Relaxed structures: LaPd4Ge2

In LaPd4Ge2, one Ge atom in 8 was replaced by Al or Sn. All runs used one cell of 28 atoms, in which the atoms and the lattice relaxed.

LaPd4Ge2 (P42/mnm), relaxed in HSE06:
{"group": "P4_2/mnm", "cell": {"a": 7.978, "c": 3.891}, "sites": [["Ge", "4f", 0.2222, 0.7778, 0.5], ["La", "2a", 0, 0, 0], ["Pd", "8i", 0.085, 0.3348, 0.5]]}

LaPd4Ge2 (P42/mnm), relaxed in HISS:
{"group": "P4_2/mnm", "cell": {"a": 7.992, "c": 3.863}, "sites": [["Ge", "4f", 0.2228, 0.7772, 0.5], ["La", "2a", 0, 0, 0], ["Pd", "8i", 0.0845, 0.3339, 0.5]]}

Al substituting for Ge in LaPd4Ge2 (P42/mnm), 1 in 8, relaxed in r2SCAN:
{"group": "Imm2", "cell": {"a": 7.843, "b": 11.228, "c": 11.282}, "sites": [["Al", "2a", 0, 0, 0.2729], ["Ge", "2a", 0, 0, 0.7209], ["Ge", "2b", 0, 0.5, 0.2213], ["Ge", "2b", 0, 0.5, 0.7787], ["Ge", "8e", 0.2497, 0.2794, 0.5003], ["La", "2a", 0, 0, 0.9963], ["La", "2b", 0, 0.5, 0.4994], ["La", "4c", 0.2466, 0.5, 0.0023], ["Pd", "4d", 0, 0.2047, 0.3745], ["Pd", "4d", 0, 0.208, 0.624], ["Pd", "4d", 0, 0.2866, 0.1269], ["Pd", "4d", 0, 0.2893, 0.876], ["Pd", "8e", 0.2491, 0.3747, 0.7111], ["Pd", "8e", 0.2496, 0.3738, 0.2893]]}

Al substituting for Ge in LaPd4Ge2 (P42/mnm), 1 in 8, relaxed in PBEsol:
{"group": "Imm2", "cell": {"a": 7.868, "b": 11.063, "c": 11.1}, "sites": [["Al", "2a", 0, 0, 0.2738], ["Ge", "2a", 0, 0, 0.7194], ["Ge", "2b", 0, 0.5, 0.2199], ["Ge", "2b", 0, 0.5, 0.7799], ["Ge", "8e", 0.2497, 0.2803, 0.5004], ["La", "2a", 0, 0, 0.9961], ["La", "2b", 0, 0.5, 0.4993], ["La", "4c", 0.2468, 0.5, 0.0023], ["Pd", "4d", 0, 0.208, 0.3741], ["Pd", "4d", 0, 0.2104, 0.6246], ["Pd", "4d", 0, 0.2845, 0.1273], ["Pd", "4d", 0, 0.2871, 0.8755], ["Pd", "8e", 0.2485, 0.3742, 0.7131], ["Pd", "8e", 0.2497, 0.3737, 0.2875]]}

Al substituting for Ge in LaPd4Ge2 (P42/mnm), 1 in 8, relaxed in HSE06:
{"group": "Imm2", "cell": {"a": 7.794, "b": 11.245, "c": 11.308}, "sites": [["Al", "2a", 0, 0, 0.2719], ["Ge", "2a", 0, 0, 0.722], ["Ge", "2b", 0, 0.5, 0.2228], ["Ge", "2b", 0, 0.5, 0.7773], ["Ge", "8e", 0.2499, 0.2783, 0.5003], ["La", "2a", 0, 0, 0.9965], ["La", "2b", 0, 0.5, 0.499], ["La", "4c", 0.2465, 0.5, 0.0027], ["Pd", "4d", 0, 0.2042, 0.3751], ["Pd", "4d", 0, 0.2071, 0.6234], ["Pd", "4d", 0, 0.2882, 0.1261], ["Pd", "4d", 0, 0.2904, 0.8766], ["Pd", "8e", 0.2494, 0.375, 0.7102], ["Pd", "8e", 0.2498, 0.3743, 0.2902]]}

Al substituting for Ge in LaPd4Ge2 (P42/mnm), 1 in 8, relaxed in HISS:
{"group": "Imm2", "cell": {"a": 7.737, "b": 11.258, "c": 11.343}, "sites": [["Al", "2a", 0, 0, 0.7289], ["Ge", "2a", 0, 0, 0.2771], ["Ge", "2b", 0, 0.5, 0.2234], ["Ge", "2b", 0, 0.5, 0.7762], ["Ge", "8e", 0.25, 0.2223, 0.9997], ["La", "2a", 0, 0, 0.0036], ["La", "2b", 0, 0.5, 0.501], ["La", "4c", 0.2464, 0.5, 0.9971], ["Pd", "4d", 0, 0.2034, 0.6247], ["Pd", "4d", 0, 0.2059, 0.377], ["Pd", "4d", 0, 0.2895, 0.8743], ["Pd", "4d", 0, 0.2915, 0.1231], ["Pd", "8e", 0.2493, 0.375, 0.2907], ["Pd", "8e", 0.2499, 0.3744, 0.709]]}

Sn substituting for Ge in LaPd4Ge2 (P42/mnm), 1 in 8, relaxed in r2SCAN:
{"group": "Imm2", "cell": {"a": 7.896, "b": 11.286, "c": 11.329}, "sites": [["Ge", "2a", 0, 0, 0.7197], ["Ge", "2b", 0, 0.5, 0.2237], ["Ge", "2b", 0, 0.5, 0.7823], ["Ge", "8e", 0.2495, 0.2212, 0.9999], ["La", "2a", 0, 0, 0.9931], ["La", "2b", 0, 0.5, 0.5006], ["La", "4c", 0.2441, 0.5, 0.0065], ["Pd", "4d", 0, 0.2056, 0.6224], ["Pd", "4d", 0, 0.2194, 0.3742], ["Pd", "4d", 0, 0.2862, 0.1274], ["Pd", "4d", 0, 0.2885, 0.877], ["Pd", "8e", 0.2368, 0.3714, 0.7077], ["Pd", "8e", 0.2479, 0.1249, 0.789], ["Sn", "2a", 0, 0, 0.279]]}

Sn substituting for Ge in LaPd4Ge2 (P42/mnm), 1 in 8, relaxed in PBEsol:
{"group": "Imm2", "cell": {"a": 7.917, "b": 11.12, "c": 11.145}, "sites": [["Ge", "2a", 0, 0, 0.718], ["Ge", "2b", 0, 0.5, 0.223], ["Ge", "2b", 0, 0.5, 0.7835], ["Ge", "8e", 0.2494, 0.2204, 0.9998], ["La", "2a", 0, 0, 0.9933], ["La", "2b", 0, 0.5, 0.5012], ["La", "4c", 0.2438, 0.5, 0.0062], ["Pd", "4d", 0, 0.2081, 0.623], ["Pd", "4d", 0, 0.2215, 0.3737], ["Pd", "4d", 0, 0.2849, 0.1275], ["Pd", "4d", 0, 0.2862, 0.8761], ["Pd", "8e", 0.238, 0.3713, 0.7097], ["Pd", "8e", 0.2479, 0.1251, 0.7872], ["Sn", "2a", 0, 0, 0.2806]]}

Sn substituting for Ge in LaPd4Ge2 (P42/mnm), 1 in 8, relaxed in HSE06:
{"group": "Imm2", "cell": {"a": 7.836, "b": 11.315, "c": 11.356}, "sites": [["Ge", "2a", 0, 0, 0.2788], ["Ge", "2b", 0, 0.5, 0.219], ["Ge", "2b", 0, 0.5, 0.7753], ["Ge", "8e", 0.2496, 0.2225, 0], ["La", "2a", 0, 0, 0.0066], ["La", "2b", 0, 0.5, 0.5], ["La", "4c", 0.2444, 0.5, 0.993], ["Pd", "4d", 0, 0.2041, 0.3783], ["Pd", "4d", 0, 0.2184, 0.6255], ["Pd", "4d", 0, 0.2866, 0.873], ["Pd", "4d", 0, 0.2898, 0.1222], ["Pd", "8e", 0.2361, 0.3719, 0.2934], ["Pd", "8e", 0.2477, 0.1244, 0.2101], ["Sn", "2a", 0, 0, 0.722]]}

Sn substituting for Ge in LaPd4Ge2 (P42/mnm), 1 in 8, relaxed in HISS:
{"group": "Imm2", "cell": {"a": 7.773, "b": 11.336, "c": 11.387}, "sites": [["Ge", "2a", 0, 0, 0.7221], ["Ge", "2b", 0, 0.5, 0.2255], ["Ge", "2b", 0, 0.5, 0.7801], ["Ge", "8e", 0.2496, 0.2232, 0], ["La", "2a", 0, 0, 0.9933], ["La", "2b", 0, 0.5, 0.4998], ["La", "4c", 0.2444, 0.5, 0.0071], ["Pd", "4d", 0, 0.2029, 0.6214], ["Pd", "4d", 0, 0.2171, 0.3747], ["Pd", "4d", 0, 0.2872, 0.1268], ["Pd", "4d", 0, 0.291, 0.8781], ["Pd", "8e", 0.2357, 0.3719, 0.7057], ["Pd", "8e", 0.2477, 0.1243, 0.7907], ["Sn", "2a", 0, 0, 0.2771]]}
